Relaxed structures from a DFT study of these cases:
- bulk tetragonal (P4mm) KNbO3; stress-free
- bulk cubic perovskite SrNbO3; stress-free
- a shorted capacitor of tetragonal (P4mm) KNbO3 (001) between SrO-ended SrNbO3(001) electrodes; 17 cation planes thick, ending in NbO2, cubic perovskite SrNbO3 strained to fit the film, abrupt single-domain model

They can include metastable forms, forms that only their symmetry keeps from distorting, and reference structures, such as a clean host or a free molecule. Many lattices were held, and may come from another functional. Learned potentials proposed many of the starting structures, and made any amorphous part.

A periodic stack of film and electrode (8 K, 12 Nb, 36 O and 4 Sr atoms), relaxed in r2SCAN+rVV10 with its third lattice vector free:
60
Lattice="3.9696 0 0 0 3.9696 0 0 0 48.6579" pbc="T T T"
K 0 0 0.037
O 1.985 0 1.902
O 0 1.985 1.902
Nb 1.985 1.985 2.104
O 1.985 1.985 3.949
K 0 0 4.063
O 1.985 0 5.996
O 0 1.985 5.996
Nb 1.985 1.985 6.159
O 1.985 1.985 8.025
K 0 0 8.115
O 1.985 0 10.064
O 0 1.985 10.064
Nb 1.985 1.985 10.19
K 0 0 12.15
O 1.985 1.985 12.083
O 1.985 0 14.117
O 0 1.985 14.117
Nb 1.985 1.985 14.185
O 1.985 1.985 16.133
K 0 0 16.156
Nb 1.985 1.985 18.142
O 1.985 0 18.155
O 0 1.985 18.155
K 0 0 20.145
O 1.985 1.985 20.182
Nb 1.985 1.985 22.103
O 1.985 0 22.201
O 0 1.985 22.201
K 0 0 24.153
O 1.985 1.985 24.245
Nb 1.985 1.985 26.112
O 1.985 0 26.285
O 0 1.985 26.285
K 0 0 28.158
O 1.985 1.985 28.36
Nb 1.985 1.985 30.207
O 1.985 0 30.46
O 0 1.985 30.46
Sr 0 0 32.211
O 1.985 1.985 32.371
O 1.985 0 34.403
O 0 1.985 34.403
Nb 1.985 1.985 34.353
Sr 0 0 36.365
O 1.985 1.985 36.394
O 1.985 0 38.423
O 0 1.985 38.423
Nb 1.985 1.985 38.423
Sr 0 0 40.484
O 1.985 1.985 40.452
O 1.985 0 42.444
O 0 1.985 42.444
Nb 1.985 1.985 42.495
O 1.985 1.985 44.474
Sr 0 0 44.636
O 1.985 0 46.382
O 0 1.985 46.382
Nb 1.985 1.985 46.646
O 1.985 1.985 48.484
